Relaxed surfaces of GaBO3 (R-3c)

Miller indices refer to the conventional cell with roughly a = 4.6 Å, c = 14.2 Å. A slab's termination, or an adsorbate's site, needn't be the most stable one. Unless it was free, the lattice is the bulk crystal's, which may come from another functional.

A (10-14) slab (8 B, 8 Ga and 24 O atoms), relaxed in r2SCAN:
40
Lattice="4.5722 0 0 0 7.0903 0 0 0 23.4604" pbc="T T F"
O 0.788 2.6 6.967
O 3.784 6.145 6.967
B 0.073 3.508 7.649
O 3.247 3.528 7.634
O 1.326 7.073 7.634
B 4.499 7.053 7.649
Ga 2.202 1.793 7.871
Ga 2.371 5.339 7.871
O 3.841 0.9 8.493
O 0.731 4.445 8.493
O 1.582 2.056 9.677
O 2.991 5.602 9.677
Ga 4.539 1.166 10.369
B 2.283 2.961 10.443
O 3.659 2.957 10.39
Ga 0.033 4.711 10.369
O 0.914 6.502 10.39
B 2.289 6.506 10.443
O 2.967 0.318 11.219
O 1.605 3.863 11.219
O 0.681 1.473 12.242
O 3.891 5.018 12.242
B 0.003 2.374 13.017
B 4.569 5.919 13.017
Ga 2.253 0.625 13.092
O 3.2 2.379 13.07
Ga 2.319 4.17 13.092
O 1.372 5.924 13.07
O 0.705 3.279 13.784
O 3.868 6.824 13.784
O 1.555 0.89 14.968
O 3.017 4.435 14.968
Ga 0.085 3.542 15.59
Ga 4.488 7.087 15.59
B 2.213 1.827 15.811
O 3.612 1.808 15.826
O 0.961 5.353 15.826
B 2.36 5.373 15.811
O 1.498 2.736 16.493
O 3.074 6.281 16.493

A (10-14) slab with H2O added as an adsorbate (16 B, 16 Ga, 2 H and 49 O atoms), relaxed in r2SCAN with the first 40 atoms held:
83
Lattice="4.5722 7.0903 0 -4.5722 7.0903 0 0 0 23.4604" pbc="T T F"
O 0.788 2.6 5.717
O -0.788 6.145 5.717
O 3.784 6.145 5.717
O 0.788 9.69 5.717
O -1.326 3.528 6.384
B 0.073 3.508 6.399
O -3.247 7.073 6.384
B -0.073 7.053 6.399
O 1.326 7.073 6.384
B 4.499 7.053 6.399
O -1.326 10.618 6.384
B 0.073 10.598 6.399
Ga -2.202 5.339 6.621
Ga 2.371 5.339 6.621
Ga -2.371 8.884 6.621
Ga 2.202 8.884 6.621
O 0.731 4.445 7.243
O -0.731 7.991 7.243
O 3.841 7.991 7.243
O 0.731 11.536 7.243
O -1.582 5.602 8.427
O 2.991 5.602 8.427
O -2.991 9.147 8.427
O 1.582 9.147 8.427
Ga -0.033 1.166 9.119
O -0.914 2.957 9.14
Ga 0.033 4.711 9.119
O -3.659 6.502 9.14
O 0.914 6.502 9.14
Ga -0.033 8.256 9.119
O -0.914 10.047 9.14
Ga 0.033 11.801 9.119
B -2.283 6.506 9.193
B 2.289 6.506 9.193
B -2.289 10.052 9.193
B 2.283 10.052 9.193
O 1.605 3.863 9.969
O -1.605 7.408 9.969
O 2.967 7.408 9.969
O 1.605 10.953 9.969
O 0.673 1.471 10.979
O -0.68 5.019 10.987
O 0.688 8.551 10.993
O -0.681 12.126 11.011
O -1.377 2.376 11.822
B -0.003 2.368 11.759
Ga -2.264 4.172 11.823
Ga 2.325 4.17 11.83
O -3.199 5.924 11.826
B -0.001 5.917 11.764
O 1.373 5.922 11.823
Ga -2.328 7.713 11.832
O -1.369 9.467 11.806
B 0.006 9.455 11.759
B -0.007 13.022 11.81
Ga 2.277 7.701 11.861
O 0.701 3.278 12.52
O -0.708 6.815 12.536
O 0.704 10.362 12.528
O 3.878 6.825 12.598
O -1.564 4.432 13.698
O -3.004 8.01 13.662
O 1.545 7.981 13.731
O -1.587 11.499 13.715
Ga 0.066 3.531 14.307
Ga -0.092 7.075 14.323
Ga 0.073 10.632 14.322
B -2.238 5.338 14.536
Ga 4.498 7.097 14.513
B -2.352 8.932 14.49
O -0.983 1.834 14.594
O 0.916 5.331 14.56
B 2.322 5.349 14.551
O -0.961 8.889 14.572
B 2.192 8.928 14.571
O 0.947 12.402 14.556
O 1.496 2.725 15.227
O 3.013 6.242 15.251
O -1.536 6.258 15.251
O 1.471 9.829 15.256
H -2.873 7 16.212
O -3.768 7.41 16.313
H -3.615 8.371 16.39

A (10-14) slab with H2O added as an adsorbate (16 B, 16 Ga, 2 H and 49 O atoms), relaxed in r2SCAN with the first 40 atoms held:
83
Lattice="4.5722 7.0903 0 -4.5722 7.0903 0 0 0 23.4604" pbc="T T F"
O 0.788 2.6 5.717
O -0.788 6.145 5.717
O 3.784 6.145 5.717
O 0.788 9.69 5.717
O -1.326 3.528 6.384
B 0.073 3.508 6.399
O -3.247 7.073 6.384
B -0.073 7.053 6.399
O 1.326 7.073 6.384
B 4.499 7.053 6.399
O -1.326 10.618 6.384
B 0.073 10.598 6.399
Ga -2.202 5.339 6.621
Ga 2.371 5.339 6.621
Ga -2.371 8.884 6.621
Ga 2.202 8.884 6.621
O 0.731 4.445 7.243
O -0.731 7.991 7.243
O 3.841 7.991 7.243
O 0.731 11.536 7.243
O -1.582 5.602 8.427
O 2.991 5.602 8.427
O -2.991 9.147 8.427
O 1.582 9.147 8.427
Ga -0.033 1.166 9.119
O -0.914 2.957 9.14
Ga 0.033 4.711 9.119
O -3.659 6.502 9.14
O 0.914 6.502 9.14
Ga -0.033 8.256 9.119
O -0.914 10.047 9.14
Ga 0.033 11.801 9.119
B -2.283 6.506 9.193
B 2.289 6.506 9.193
B -2.289 10.052 9.193
B 2.283 10.052 9.193
O 1.605 3.863 9.969
O -1.605 7.408 9.969
O 2.967 7.408 9.969
O 1.605 10.953 9.969
O 0.681 1.477 10.986
O -0.685 5.004 10.989
O 0.681 8.58 11.01
O -0.675 12.104 10.982
O -1.371 2.381 11.821
B 0.002 2.375 11.765
Ga 2.329 4.168 11.839
O -3.196 5.922 11.815
B -0.004 5.907 11.757
O 1.371 5.919 11.815
Ga -2.311 7.715 11.821
Ga 2.249 7.719 11.833
O -1.374 9.47 11.826
B 0.006 9.476 11.807
B 0.001 13.007 11.756
Ga -2.274 4.158 11.857
O 0.711 3.27 12.54
O -0.706 6.812 12.523
O 3.871 6.826 12.514
O 0.693 10.375 12.59
O -1.551 4.434 13.727
O -3.024 7.972 13.693
O 1.575 7.979 13.705
O -1.566 11.544 13.693
Ga 0.094 3.532 14.329
Ga -0.071 7.074 14.313
Ga 4.492 7.077 14.312
B 2.356 5.394 14.52
O -0.951 8.833 14.535
B -2.335 8.865 14.528
Ga 0.064 10.675 14.481
O -0.932 1.814 14.565
O 0.957 5.336 14.586
B -2.198 5.382 14.564
B 2.234 8.908 14.556
O 0.978 12.469 14.581
O 3.051 6.32 15.198
O 1.543 2.696 15.255
O -1.476 6.279 15.254
O 1.521 9.784 15.272
H -1.718 10.46 16.178
O -0.814 10.849 16.33
H -0.323 10.219 16.874

A (10-14) slab with NH3 added as an adsorbate (16 B, 16 Ga, 3 H, 1 N and 48 O atoms), relaxed in r2SCAN with the first 40 atoms held:
84
Lattice="4.5722 7.0903 0 -4.5722 7.0903 0 0 0 23.4604" pbc="T T F"
O 0.788 2.6 5.717
O -0.788 6.145 5.717
O 3.784 6.145 5.717
O 0.788 9.69 5.717
O -1.326 3.528 6.384
B 0.073 3.508 6.399
O -3.247 7.073 6.384
B -0.073 7.053 6.399
O 1.326 7.073 6.384
B 4.499 7.053 6.399
O -1.326 10.618 6.384
B 0.073 10.598 6.399
Ga -2.202 5.339 6.621
Ga 2.371 5.339 6.621
Ga -2.371 8.884 6.621
Ga 2.202 8.884 6.621
O 0.731 4.445 7.243
O -0.731 7.991 7.243
O 3.841 7.991 7.243
O 0.731 11.536 7.243
O -1.582 5.602 8.427
O 2.991 5.602 8.427
O -2.991 9.147 8.427
O 1.582 9.147 8.427
Ga -0.033 1.166 9.119
O -0.914 2.957 9.14
Ga 0.033 4.711 9.119
O -3.659 6.502 9.14
O 0.914 6.502 9.14
Ga -0.033 8.256 9.119
O -0.914 10.047 9.14
Ga 0.033 11.801 9.119
B -2.283 6.506 9.193
B 2.289 6.506 9.193
B -2.289 10.052 9.193
B 2.283 10.052 9.193
O 1.605 3.863 9.969
O -1.605 7.408 9.969
O 2.967 7.408 9.969
O 1.605 10.953 9.969
O 0.68 1.474 10.985
O -0.688 5.006 10.992
O 0.681 8.584 11.014
O -0.673 12.102 10.98
O -1.372 2.379 11.82
B 0.001 2.374 11.76
Ga 2.331 4.168 11.836
O -3.195 5.92 11.818
B -0.005 5.908 11.758
O 1.369 5.92 11.809
Ga -2.308 7.718 11.822
Ga 2.247 7.716 11.827
O -1.372 9.471 11.832
B 0.008 9.479 11.817
B 0.003 13.002 11.755
Ga -2.279 4.155 11.861
O 0.709 3.273 12.53
O -0.704 6.814 12.528
O 3.871 6.822 12.513
O 0.695 10.371 12.608
O -1.542 4.436 13.732
O -3.005 7.975 13.69
O 1.583 7.96 13.707
O -1.567 11.551 13.678
Ga 0.098 3.532 14.318
Ga -0.071 7.085 14.316
Ga 4.507 7.078 14.296
O -0.918 1.786 14.55
B 2.357 5.389 14.507
B -2.341 8.883 14.538
B 2.252 8.888 14.547
Ga 0.06 10.655 14.528
O 0.963 5.348 14.581
B -2.185 5.388 14.566
O -0.952 8.846 14.571
O 0.995 12.483 14.583
O 1.517 2.703 15.246
O 3.077 6.287 15.221
O -1.46 6.277 15.268
O 1.558 9.77 15.266
N -0.671 10.95 16.417
H -1.608 10.547 16.455
H -0.723 11.935 16.657
H -0.052 10.455 17.048

A (10-14) slab (16 B, 16 Ga and 48 O atoms), relaxed in HSE06+D4 with the first 40 atoms held:
80
Lattice="4.5722 7.0903 0 -4.5722 7.0903 0 0 0 23.4604" pbc="T T F"
O 0.788 2.6 5.717
O -0.788 6.145 5.717
O 3.784 6.145 5.717
O 0.788 9.69 5.717
O -1.326 3.528 6.384
B 0.073 3.508 6.399
O -3.247 7.073 6.384
B -0.073 7.053 6.399
O 1.326 7.073 6.384
B 4.499 7.053 6.399
O -1.326 10.618 6.384
B 0.073 10.598 6.399
Ga -2.202 5.339 6.621
Ga 2.371 5.339 6.621
Ga -2.371 8.884 6.621
Ga 2.202 8.884 6.621
O 0.731 4.445 7.243
O -0.731 7.991 7.243
O 3.841 7.991 7.243
O 0.731 11.536 7.243
O -1.582 5.602 8.427
O 2.991 5.602 8.427
O -2.991 9.147 8.427
O 1.582 9.147 8.427
Ga -0.033 1.166 9.119
O -0.914 2.957 9.14
Ga 0.033 4.711 9.119
O -3.659 6.502 9.14
O 0.914 6.502 9.14
Ga -0.033 8.256 9.119
O -0.914 10.047 9.14
Ga 0.033 11.801 9.119
B -2.283 6.506 9.193
B 2.289 6.506 9.193
B -2.289 10.052 9.193
B 2.283 10.052 9.193
O 1.605 3.863 9.969
O -1.605 7.408 9.969
O 2.967 7.408 9.969
O 1.605 10.953 9.969
O 0.678 1.474 10.973
O -0.678 5.02 10.973
O 0.678 8.565 10.973
O -0.678 12.11 10.973
B -0.001 2.377 11.74
B 0.001 5.922 11.74
B -0.001 9.467 11.74
B 0.001 13.012 11.74
O -1.371 2.38 11.795
Ga -2.252 4.172 11.818
Ga 2.32 4.172 11.818
O -3.201 5.926 11.795
O 1.371 5.926 11.795
Ga -2.32 7.717 11.818
Ga 2.252 7.717 11.818
O -1.371 9.471 11.795
O 0.702 3.28 12.499
O -0.702 6.825 12.499
O 3.87 6.825 12.499
O 0.702 10.37 12.499
O -1.556 4.437 13.679
O -3.016 7.982 13.679
O 1.556 7.982 13.679
O -1.556 11.527 13.679
Ga 0.085 3.544 14.293
Ga -0.085 7.09 14.293
Ga 4.487 7.09 14.293
Ga 0.085 10.635 14.293
O -0.963 1.811 14.529
B -2.214 5.375 14.514
O 0.963 5.356 14.529
B 2.358 5.375 14.514
B -2.358 8.92 14.514
O -0.963 8.901 14.529
B 2.214 8.92 14.514
O 0.963 12.446 14.529
O 1.495 2.734 15.191
O -1.495 6.279 15.191
O 3.077 6.279 15.191
O 1.495 9.825 15.191

A (10-14) slab with H2O added as an adsorbate (16 B, 16 Ga, 2 H and 49 O atoms), relaxed in HSE06+D4 with the first 40 atoms held:
83
Lattice="4.5722 7.0903 0 -4.5722 7.0903 0 0 0 23.4604" pbc="T T F"
O 0.788 2.6 5.717
O -0.788 6.145 5.717
O 3.784 6.145 5.717
O 0.788 9.69 5.717
O -1.326 3.528 6.384
B 0.073 3.508 6.399
O -3.247 7.073 6.384
B -0.073 7.053 6.399
O 1.326 7.073 6.384
B 4.499 7.053 6.399
O -1.326 10.618 6.384
B 0.073 10.598 6.399
Ga -2.202 5.339 6.621
Ga 2.371 5.339 6.621
Ga -2.371 8.884 6.621
Ga 2.202 8.884 6.621
O 0.731 4.445 7.243
O -0.731 7.991 7.243
O 3.841 7.991 7.243
O 0.731 11.536 7.243
O -1.582 5.602 8.427
O 2.991 5.602 8.427
O -2.991 9.147 8.427
O 1.582 9.147 8.427
Ga -0.033 1.166 9.119
O -0.914 2.957 9.14
Ga 0.033 4.711 9.119
O -3.659 6.502 9.14
O 0.914 6.502 9.14
Ga -0.033 8.256 9.119
O -0.914 10.047 9.14
Ga 0.033 11.801 9.119
B -2.283 6.506 9.193
B 2.289 6.506 9.193
B -2.289 10.052 9.193
B 2.283 10.052 9.193
O 1.605 3.863 9.969
O -1.605 7.408 9.969
O 2.967 7.408 9.969
O 1.605 10.953 9.969
O 0.67 1.472 10.961
O -0.677 5.019 10.97
O 0.686 8.552 10.975
O -0.679 12.127 10.994
B -0.006 2.37 11.734
B 0.003 5.919 11.739
B 0.003 9.457 11.733
O -1.375 2.376 11.799
Ga -2.262 4.174 11.802
Ga 2.326 4.172 11.807
O -3.201 5.925 11.802
O 1.372 5.923 11.8
Ga -2.329 7.715 11.807
Ga 2.276 7.703 11.838
O -1.366 9.469 11.782
B -0.003 13.023 11.785
O 0.699 3.277 12.487
O -0.707 6.814 12.502
O 0.702 10.362 12.496
O 3.88 6.825 12.567
O -3.003 8.013 13.62
O -1.564 4.434 13.662
O 1.544 7.981 13.695
O -1.59 11.498 13.68
Ga 0.066 3.53 14.264
Ga -0.094 7.077 14.279
Ga 0.072 10.633 14.277
B -2.351 8.932 14.443
O -0.988 1.837 14.545
B -2.24 5.339 14.491
O 0.916 5.331 14.518
B 2.319 5.349 14.508
Ga 4.494 7.098 14.464
O -0.964 8.89 14.526
B 2.192 8.928 14.526
O 0.949 12.401 14.509
O 1.492 2.718 15.179
O 3.013 6.241 15.201
O -1.538 6.258 15.201
O 1.467 9.825 15.207
H -2.871 6.998 16.149
O -3.758 7.419 16.248
H -3.598 8.379 16.316

A (10-14) slab with NH3 added as an adsorbate (16 B, 16 Ga, 3 H, 1 N and 48 O atoms), relaxed in HSE06+D4 with the first 40 atoms held:
84
Lattice="4.5722 7.0903 0 -4.5722 7.0903 0 0 0 23.4604" pbc="T T F"
O 0.788 2.6 5.717
O -0.788 6.145 5.717
O 3.784 6.145 5.717
O 0.788 9.69 5.717
O -1.326 3.528 6.384
B 0.073 3.508 6.399
O -3.247 7.073 6.384
B -0.073 7.053 6.399
O 1.326 7.073 6.384
B 4.499 7.053 6.399
O -1.326 10.618 6.384
B 0.073 10.598 6.399
Ga -2.202 5.339 6.621
Ga 2.371 5.339 6.621
Ga -2.371 8.884 6.621
Ga 2.202 8.884 6.621
O 0.731 4.445 7.243
O -0.731 7.991 7.243
O 3.841 7.991 7.243
O 0.731 11.536 7.243
O -1.582 5.602 8.427
O 2.991 5.602 8.427
O -2.991 9.147 8.427
O 1.582 9.147 8.427
Ga -0.033 1.166 9.119
O -0.914 2.957 9.14
Ga 0.033 4.711 9.119
O -3.659 6.502 9.14
O 0.914 6.502 9.14
Ga -0.033 8.256 9.119
O -0.914 10.047 9.14
Ga 0.033 11.801 9.119
B -2.283 6.506 9.193
B 2.289 6.506 9.193
B -2.289 10.052 9.193
B 2.283 10.052 9.193
O 1.605 3.863 9.969
O -1.605 7.408 9.969
O 2.967 7.408 9.969
O 1.605 10.953 9.969
O 0.678 1.475 10.968
O -0.686 5.007 10.974
O 0.679 8.585 10.997
O -0.67 12.103 10.962
B -0.002 2.376 11.736
B -0.003 5.909 11.733
B 0.006 13.003 11.73
O -1.371 2.38 11.797
Ga -2.278 4.157 11.839
Ga 2.331 4.17 11.812
O -3.197 5.92 11.794
O 1.367 5.922 11.784
Ga -2.31 7.719 11.8
Ga 2.246 7.717 11.805
O -1.371 9.471 11.808
B 0.004 9.479 11.792
O 0.707 3.272 12.498
O -0.703 6.814 12.495
O 3.873 6.822 12.48
O 0.692 10.371 12.577
O -1.569 11.555 13.636
O -1.54 4.437 13.695
O -3.006 7.975 13.653
O 1.585 7.959 13.672
Ga 0.099 3.532 14.275
Ga -0.07 7.086 14.272
Ga 4.508 7.077 14.253
O -0.918 1.786 14.507
O 0.967 5.348 14.537
B -2.184 5.388 14.521
B 2.356 5.39 14.461
O -0.954 8.843 14.523
B -2.338 8.882 14.493
B 2.255 8.889 14.505
Ga 0.064 10.656 14.476
O 1 12.485 14.536
O 1.519 2.7 15.197
O -1.457 6.273 15.219
O 3.08 6.282 15.171
O 1.559 9.769 15.216
H -1.612 10.528 16.377
N -0.681 10.946 16.352
H -0.75 11.93 16.582
H -0.061 10.465 16.991
